Relaxed point defects in Y2ScHf2Ge4 (P21/c)

Each is one defect in a periodic cell, named by the atoms that it adds and removes. Nearby atoms may have rearranged, and its site needn't be the most stable one. Unless it was free, the lattice is the bulk crystal's, which may come from another functional.

One Y vacancy (Ge24Hf12Sc6Y11), relaxed in r2SCAN:
53
Lattice="-2.5042 -7.3948 6.7923 7.4289 -7.3948 -0.0648 2.4205 0 13.5198" pbc="T T T"
Hf 4.943 -6.13 1.602
Hf 1.228 -2.457 1.695
Ge 3.456 -3.992 2.297
Ge 6.428 -8.399 2.383
Sc 6.183 -11.08 3.339
Y 3.72 -8.698 3.778
Ge 5.843 -6.448 4.237
Ge 1.464 -3.391 4.433
Hf 7.449 -8.588 4.966
Hf 3.705 -4.977 4.995
Ge 2.192 -7.102 5.688
Ge 5.247 -10.097 5.818
Y -0.074 -4.982 6.398
Sc 4.951 -7.416 6.717
Sc -2.474 -7.364 6.875
Y 2.496 -9.809 7.174
Y 2.505 -2.399 7.17
Ge 4.653 -4.68 7.637
Ge 4.653 -12.087 7.705
Ge 7.639 -7.703 7.756
Ge 0.176 -7.656 7.916
Hf 2.481 -6.134 8.355
Hf 6.168 -9.862 8.489
Ge 1.014 -3.973 9.054
Ge 3.974 -8.381 9.206
Y 6.116 -6.106 9.673
Sc 3.718 -11.136 10.115
Sc 3.67 -3.696 10.115
Y 8.683 -8.658 10.515
Y 1.193 -8.648 10.557
Ge 3.347 -6.415 11.023
Ge 6.404 -10.726 11.195
Hf 1.11 -4.976 11.716
Hf 4.886 -8.645 11.855
Ge 7.13 -7.072 12.411
Ge 2.713 -10.117 12.571
Ge -0.265 -7.118 12.599
Ge 2.697 -2.741 12.59
Y 4.884 -12.409 13.045
Y 4.845 -4.982 13.062
Sc 2.406 -7.387 13.515
Y 7.386 -9.814 13.892
Ge 2.106 -4.684 14.418
Ge 5.119 -7.689 14.557
Hf 3.653 -9.844 15.226
Hf -0.044 -6.15 15.233
Ge 5.885 -11.404 15.818
Ge 1.488 -8.382 16.02
Y 3.596 -6.099 16.469
Ge 0.882 -6.413 17.873
Ge 3.882 -10.785 17.952
Hf 6.138 -12.347 18.537
Hf 2.374 -8.662 18.696

One Sc vacancy (Ge24Hf12Sc5Y12), relaxed in r2SCAN:
53
Lattice="-2.5042 -7.3948 6.7923 7.4289 -7.3948 -0.0648 2.4205 0 13.5198" pbc="T T T"
Hf 5.031 -6.166 1.5
Hf 1.218 -2.377 1.667
Ge 3.467 -4.029 2.29
Ge 6.466 -8.375 2.46
Sc -1.252 -3.697 3.396
Y 3.739 -8.692 3.791
Ge 5.883 -6.428 4.238
Ge 1.444 -3.408 4.432
Hf 3.697 -4.966 4.997
Hf 7.401 -8.665 5.081
Ge 2.196 -7.097 5.685
Ge 5.216 -10.116 5.824
Y -0.117 -5.041 6.359
Sc 4.926 -7.386 6.733
Y 2.478 -9.797 7.174
Y 2.479 -2.413 7.175
Ge 4.612 -11.981 7.649
Ge 4.635 -4.673 7.645
Ge 7.642 -7.695 7.784
Ge 0.299 -7.72 7.879
Hf 2.448 -6.12 8.404
Hf 6.154 -9.821 8.48
Ge 0.957 -3.988 9.083
Ge 3.978 -8.36 9.208
Y -1.351 -6.149 9.674
Y 6.122 -6.092 9.681
Sc 3.661 -11.111 10.121
Sc 3.684 -3.679 10.126
Y 1.223 -8.698 10.566
Y 8.696 -8.641 10.573
Ge 3.368 -6.429 11.039
Ge 6.388 -10.801 11.164
Hf 4.897 -8.67 11.843
Hf 1.191 -4.968 11.768
Ge 7.046 -7.07 12.368
Ge -0.297 -7.095 12.463
Ge 2.71 -10.117 12.602
Ge 2.733 -2.809 12.599
Y 4.866 -12.376 13.072
Y 4.868 -4.993 13.074
Sc 2.419 -7.403 13.514
Y 7.463 -9.748 13.888
Ge 2.129 -4.674 14.423
Ge 5.149 -7.692 14.562
Hf -0.055 -6.124 15.167
Hf 3.648 -9.823 15.251
Ge 5.901 -11.381 15.815
Ge 1.462 -8.362 16.009
Y 3.606 -6.098 16.456
Ge 0.879 -6.414 17.787
Ge 3.879 -10.76 17.957
Hf 6.127 -12.413 18.58
Hf 2.315 -8.624 18.747

One Hf vacancy (Ge24Hf11Sc6Y12), relaxed in r2SCAN:
53
Lattice="-2.5042 -7.3948 6.7923 7.4289 -7.3948 -0.0648 2.4205 0 13.5198" pbc="T T T"
Hf 4.96 -6.11 1.572
Hf 1.216 -2.441 1.733
Ge 3.461 -3.997 2.292
Ge 6.461 -8.367 2.393
Y 3.728 -8.679 3.777
Ge 5.871 -6.413 4.234
Ge 1.462 -3.388 4.457
Hf 7.378 -8.658 5.015
Hf 3.716 -4.955 4.986
Ge 2.211 -7.07 5.688
Ge 5.189 -10.112 5.787
Y -0.092 -4.931 6.383
Sc 4.995 -7.458 6.771
Y 2.469 -9.777 7.189
Y 2.497 -2.41 7.175
Ge 4.646 -12.065 7.623
Ge 7.652 -7.734 7.641
Ge 4.624 -4.674 7.635
Ge 0.211 -7.704 7.846
Hf 2.452 -6.132 8.391
Ge 1.022 -4.012 9.15
Ge 4.048 -8.363 9.255
Y -1.322 -6.113 9.74
Y 6.122 -6.071 9.664
Sc 3.777 -11.028 10.092
Sc 3.675 -3.696 10.124
Y 8.573 -8.74 10.444
Y 1.232 -8.673 10.581
Ge 3.366 -6.447 11.027
Ge 6.394 -10.794 11.225
Hf 1.191 -4.939 11.794
Hf 4.903 -8.659 11.906
Ge 7.138 -7.09 12.38
Ge -0.308 -7.092 12.522
Ge 2.719 -10.12 12.595
Ge 2.707 -2.696 12.584
Y 4.861 -12.378 13.068
Y 4.838 -4.981 13.072
Sc 2.425 -7.391 13.527
Y 7.418 -9.806 13.904
Ge 2.115 -4.683 14.455
Ge 5.126 -7.683 14.585
Hf 3.647 -9.832 15.248
Hf -0.06 -6.15 15.212
Ge 5.885 -11.403 15.807
Ge 1.468 -8.376 16.005
Y 3.61 -6.096 16.488
Sc 8.587 -11.1 16.859
Ge 0.874 -6.415 17.86
Ge 3.872 -10.794 17.955
Hf 6.128 -12.335 18.531
Hf 2.399 -8.651 18.649
Sc -0.083 -7.395 20.303

One Ge vacancy (Ge23Hf12Sc6Y12, net moment 3.1 μB), relaxed in r2SCAN:
53
Lattice="-2.5042 -7.3948 6.7923 7.4289 -7.3948 -0.0648 2.4205 0 13.5198" pbc="T T T"
Hf 4.946 -6.144 1.596
Hf 1.224 -2.436 1.73
Ge 3.453 -4.004 2.282
Ge 6.477 -8.371 2.417
Sc 6.173 -11.094 3.336
Y 3.737 -8.685 3.782
Ge 5.882 -6.4 4.252
Ge 1.458 -3.389 4.438
Hf 3.686 -4.961 5.004
Hf 7.4 -8.643 5.055
Ge 2.208 -7.097 5.686
Ge 5.226 -10.11 5.818
Y -0.059 -4.988 6.347
Sc 4.935 -7.402 6.731
Sc -2.5 -7.393 6.791
Y 2.471 -9.804 7.159
Y 2.478 -2.409 7.166
Ge 4.629 -12.079 7.654
Ge 4.639 -4.676 7.651
Ge 0.207 -7.686 7.832
Ge 7.633 -7.687 7.752
Hf 2.471 -6.137 8.387
Hf 6.171 -9.848 8.47
Ge 0.938 -4.001 9.148
Ge 3.975 -8.409 9.195
Y -1.316 -6.104 9.732
Y 6.112 -6.131 9.686
Sc 3.605 -11.089 10.093
Sc 3.681 -3.692 10.125
Y 1.275 -1.253 10.529
Y 1.229 -8.68 10.557
Ge 3.381 -6.431 11.049
Hf 1.24 -4.945 11.781
Hf 4.898 -8.686 11.866
Ge 7.149 -7.134 12.398
Ge -0.295 -7.047 12.442
Ge 2.726 -10.126 12.581
Ge 2.691 -2.7 12.593
Y 4.865 -12.352 13.068
Y 4.863 -4.998 13.073
Sc 2.436 -7.394 13.506
Y 7.403 -9.793 13.953
Ge 2.131 -4.668 14.444
Ge 5.13 -7.692 14.564
Hf 3.656 -9.835 15.234
Hf -0.043 -6.127 15.159
Ge 5.883 -11.402 15.831
Ge 1.475 -8.375 15.975
Y 3.604 -6.108 16.474
Ge 0.874 -6.401 17.83
Ge 3.874 -10.796 17.954
Hf 6.116 -12.359 18.533
Hf 2.384 -8.649 18.636
